Relaxed surfaces of TbEr3Br6 (P2/m)

Miller indices refer to the conventional cell with roughly a = 13.1 Å, b = 3.9 Å, c = 13.2 Å, beta = 90.2°. A slab's termination, or an adsorbate's site, needn't be the most stable one. Unless it was free, the lattice is the bulk crystal's, which may come from another functional.

A (11-2) slab (48 Br, 24 Er and 8 Tb atoms), relaxed in r2SCAN+rVV10 with the first 30 atoms held:
80
Lattice="13.6758 0 0 -2.1167 15.2327 0 0 0 28.2261" pbc="T T F"
Tb 13.435 0.676 11.806
Er 6.689 8.576 12.037
Er 4.98 11.698 12.022
Er 0.401 4.18 12.374
Br 4.874 6.6 12.532
Br 3.386 14.097 12.453
Er 9.977 1.284 12.61
Er 1.572 12.121 12.948
Er 3.281 8.999 12.962
Tb 10.618 4.788 13.178
Br -0.716 13.66 13.626
Br 1.326 2.084 13.866
Br 1.581 6.228 13.943
Br 0.655 9.757 13.965
Br 9.633 15.02 14.052
Br 11.205 7.498 14.174
Br 7.697 1.058 14.283
Br 6.506 12.761 14.261
Br 7.952 5.202 14.361
Br 7.878 8.858 14.6
Tb 12.336 2.498 15.048
Er 5.59 10.398 15.278
Er 3.88 13.52 15.264
Er -0.699 6.001 15.616
Br 4.404 0.686 15.695
Br 3.775 8.421 15.773
Er 8.877 3.106 15.852
Er 2.182 10.82 16.204
Er 0.472 13.942 16.19
Tb 9.519 6.609 16.42
Br 10.37 13.724 7.189
Br 8.215 8.908 7.372
Br -0.405 3.656 7.536
Br 10.022 1.499 7.928
Br 9.913 5.195 8.137
Er 5.935 9.56 8.815
Tb -1.091 14.149 8.761
Br 5.917 4.761 9.044
Er 7.792 6.701 8.962
Er 1.219 2.252 9.111
Br 4.558 12.146 9.112
Er 9.041 14.846 9.423
Tb 11.572 3.067 9.807
Er 4.334 6.987 9.757
Er 2.742 10.222 9.832
Br 0.576 12.044 10.088
Br 2.584 4.429 10.437
Br 1.683 7.908 10.724
Br 2.489 0.397 10.777
Br 12.294 5.677 10.93
Br 7.549 10.899 10.863
Br 10.754 13.184 10.859
Br 6.756 14.42 10.999
Br 8.986 3.388 11.178
Br 9 7.084 11.405
Br 0.278 0.201 16.821
Br 0.292 3.897 17.048
Br 0.406 8.098 17.227
Br 10.66 1.609 17.297
Br 6.789 6.888 17.449
Br 10.083 9.334 17.367
Br -0.388 11.619 17.363
Br 5.479 14.61 17.502
Br 6.694 2.856 17.789
Br 6.585 10.474 18.138
Tb 11.382 4.218 18.419
Er 4.42 12.296 18.394
Er 4.944 0.299 18.469
Er 11.797 7.673 18.803
Er 8.059 5.033 19.115
Br 2.603 10.372 19.114
Br 3.361 2.525 19.182
Er 1.486 0.584 19.264
Er 1.226 12.959 19.411
Tb 8.252 8.369 19.465
Br 13.041 2.091 20.089
Br -0.744 5.786 20.298
Br 9.683 3.629 20.691
Br -1.054 13.61 20.855
Br 10.467 8.794 21.037

A (212) slab (48 Br, 24 Er and 8 Tb atoms), relaxed in r2SCAN+rVV10 with the first 24 atoms held:
80
Lattice="15.236 0 0 4.0212 14.844 0 0 0 27.5784" pbc="T T F"
Er 10.391 8.48 11.835
Er 6.839 8.335 11.933
Er 10.445 5.017 12.66
Er 6.892 4.873 12.757
Br 4.291 8.906 13.052
Br 5.705 12.285 13.156
Br 4.042 4.772 13.34
Tb 18.054 11.846 13.546
Br 3.393 1.194 13.642
Br 8.467 9.664 13.673
Br 16.048 9.693 13.662
Er 14.456 11.912 13.719
Br 6.842 2.198 13.906
Br 14.498 2.169 13.916
Br 11.917 10.667 13.936
Er 4.874 14.793 13.859
Tb 12.492 0.015 14.032
Br 11.268 7.089 14.238
Br 13.626 14.421 14.422
Br 11.019 2.956 14.527
Er 8.417 6.988 14.821
Er 4.865 6.844 14.919
Er 8.471 3.526 15.646
Er 4.919 3.382 15.743
Br 5.036 12.863 7.642
Br 13.128 8.591 7.68
Br 10.563 5.413 7.834
Br 10.565 11.505 7.781
Er 14.519 0.037 7.919
Br 15.965 13.703 7.93
Tb 16.058 3.08 8.212
Br 14.822 5.608 8.238
Br 3.537 2.502 8.474
Br 13.283 2.416 8.631
Er 8.906 10.045 9.448
Er 12.395 6.552 9.532
Er 12.236 10.278 9.575
Er 8.952 6.449 9.83
Br 6.214 10.372 10.054
Br 6.06 6.173 10.308
Br 7.775 13.76 10.264
Tb 4.891 13.265 10.518
Br 18.034 11.172 10.662
Er 16.487 13.41 10.675
Er 2.708 1.329 10.904
Br 8.73 3.693 10.885
Br 13.741 12.29 10.894
Tb 14.472 1.434 11.097
Br 1.18 3.63 11.069
Br 13.315 8.423 11.416
Br 11.556 1.023 11.467
Br 12.945 4.543 11.482
Br 2.365 7.319 16.096
Br 3.754 10.839 16.111
Br 1.995 3.438 16.163
Br 14.13 8.231 16.509
Tb 16.074 10.428 16.482
Br 6.58 8.169 16.693
Er 12.602 10.533 16.674
Br 5.59 14.416 16.684
Br 12.512 0.69 16.916
Er 18.08 13.296 16.904
Tb 14.44 13.441 17.061
Br 9.25 5.688 17.271
Br 11.556 12.946 17.314
Br 9.095 1.49 17.525
Er 6.358 5.413 17.748
Er 3.074 1.583 18.003
Er 2.915 5.31 18.047
Er 6.403 1.817 18.13
Br 17.263 9.446 18.948
Br 11.772 9.36 19.104
Br 15.724 6.254 19.34
Tb 14.488 8.782 19.366
Br 18.602 13.003 19.649
Br 4.747 6.449 19.744
Er 16.026 11.825 19.659
Br 4.745 0.357 19.797
Br 2.182 3.271 19.898
Br 14.295 13.842 19.937

A (212) slab (48 Br, 24 Er and 8 Tb atoms), relaxed in r2SCAN+rVV10 with the first 24 atoms held:
80
Lattice="15.236 0 0 4.0212 14.844 0 0 0 27.5784" pbc="T T F"
Er 10.391 8.48 11.835
Er 6.839 8.335 11.933
Er 10.445 5.017 12.66
Er 6.892 4.873 12.757
Br 4.291 8.906 13.052
Br 5.705 12.285 13.156
Br 4.042 4.772 13.34
Tb 18.054 11.846 13.546
Br 3.393 1.194 13.642
Br 8.467 9.664 13.673
Br 16.048 9.693 13.662
Er 14.456 11.912 13.719
Br 6.842 2.198 13.906
Br 14.498 2.169 13.916
Br 11.917 10.667 13.936
Er 4.874 14.793 13.859
Tb 12.492 0.015 14.032
Br 11.268 7.089 14.238
Br 13.626 14.421 14.422
Br 11.019 2.956 14.527
Er 8.417 6.988 14.821
Er 4.865 6.844 14.919
Er 8.471 3.526 15.646
Er 4.919 3.382 15.743
Br 5.025 12.871 7.644
Br 13.116 8.594 7.677
Br 10.567 5.393 7.843
Br 10.563 11.517 7.786
Er 14.508 0.043 7.92
Br 15.97 13.692 7.929
Tb 16.051 3.101 8.23
Br 14.824 5.62 8.23
Br 3.53 2.535 8.48
Br 13.276 2.422 8.618
Er 8.911 9.971 9.398
Er 12.382 6.558 9.534
Er 12.228 10.281 9.575
Er 8.946 6.439 9.835
Br 6.248 10.4 10.065
Br 6.053 6.169 10.313
Br 7.769 13.804 10.255
Tb 4.9 13.282 10.519
Br 18.048 11.178 10.66
Er 16.488 13.407 10.679
Er 2.706 1.358 10.913
Br 8.728 3.678 10.893
Br 13.747 12.289 10.898
Tb 14.462 1.445 11.097
Br 1.163 3.652 11.077
Br 13.321 8.426 11.413
Br 11.551 1.02 11.465
Br 12.941 4.535 11.475
Br 2.369 7.327 16.103
Br 3.758 10.842 16.113
Br 1.989 3.436 16.166
Br 14.147 8.21 16.502
Tb 16.084 10.417 16.482
Br 6.582 8.183 16.685
Er 12.604 10.504 16.665
Br 5.584 14.417 16.681
Br 12.498 0.683 16.919
Er 18.079 13.298 16.9
Tb 14.431 13.424 17.059
Br 9.257 5.693 17.265
Br 11.562 12.902 17.323
Br 9.062 1.461 17.513
Er 6.364 5.422 17.744
Er 3.081 1.58 18.004
Er 2.928 5.304 18.045
Er 6.399 1.89 18.18
Br 17.27 9.44 18.96
Br 11.779 9.327 19.098
Br 15.722 6.241 19.348
Tb 14.494 8.761 19.348
Br 18.597 13.013 19.65
Br 4.742 6.469 19.735
Er 16.038 11.819 19.658
Br 4.747 0.345 19.792
Br 2.194 3.268 19.902
Br 14.306 13.834 19.935

A (212) slab (48 Br, 24 Er and 8 Tb atoms), relaxed in r2SCAN+rVV10 with the first 26 atoms held:
80
Lattice="15.236 0 0 4.0212 14.844 0 0 0 29.094" pbc="T T F"
Er 12.365 9.971 12.446
Er 8.812 9.827 12.543
Er 12.419 6.509 13.27
Er 8.866 6.365 13.368
Br 6.265 10.397 13.662
Br 7.679 13.776 13.767
Br 6.016 6.264 13.951
Tb 4.792 13.338 14.157
Br 5.367 2.686 14.253
Br 10.441 11.155 14.283
Br 18.021 11.184 14.273
Er 16.43 13.404 14.33
Er 2.827 1.44 14.47
Br 1.236 3.66 14.527
Br 8.816 3.689 14.516
Br 13.891 12.158 14.547
Tb 14.465 1.506 14.643
Br 13.241 8.581 14.849
Br 11.578 1.068 15.033
Br 12.992 4.447 15.138
Er 10.391 8.48 15.432
Er 6.839 8.335 15.529
Er 10.445 5.017 16.256
Er 6.892 4.873 16.354
Br 4.291 8.906 16.648
Br 5.705 12.285 16.753
Br 7.006 2.448 6.961
Br 5.009 6.217 7.595
Br 10.318 13.501 7.815
Br 9.975 9.265 8.01
Tb 4.811 1.273 8.304
Br 6.727 14.109 8.308
Br 13.94 0.224 8.504
Er 1.172 1.489 8.55
Br 12.7 6.711 8.558
Er 6.459 4.311 8.827
Tb 2.984 4.636 8.8
Br 16.732 7.265 8.914
Br 15.402 3.945 9.081
Er 10.64 11.353 9.609
Er 10.896 7.941 10.342
Er 14.384 7.884 10.34
Br 8.144 11.844 10.684
Br 5.577 0.375 10.937
Br 8.013 7.704 10.922
Tb 6.748 14.783 11.217
Er 14.324 0.018 11.311
Br 7.408 4.048 11.339
Br 12.339 12.575 11.276
Br 4.71 12.652 11.31
Er 4.71 2.928 11.442
Br 10.768 5.229 11.48
Br 3.1 5.155 11.635
Br 15.844 13.739 11.607
Tb 1.159 2.975 11.702
Br 15.176 9.984 11.8
Br 13.518 2.522 12.073
Br 14.927 5.884 12.164
Br 3.888 4.921 16.791
Tb 17.943 11.734 17.116
Er 14.416 11.855 17.188
Er 0.937 0.004 17.321
Br 8.485 9.683 17.29
Br 6.96 2.054 17.442
Br 3.348 1.308 17.463
Br 14.401 2.061 17.579
Br 16.046 9.713 17.632
Tb 16.346 14.734 17.611
Br 12.046 10.628 17.66
Br 11.271 7.084 17.87
Br 10.9 2.88 18.221
Er 5.157 6.765 18.429
Er 8.445 7.024 18.389
Br 13.735 14.17 18.479
Er 4.994 3.455 18.987
Er 8.336 3.799 19.11
Br 18.51 13.627 19.249
Br 6.544 8.375 20.301
Br 9.379 5.725 20.92
Er 6.475 5.55 21.111
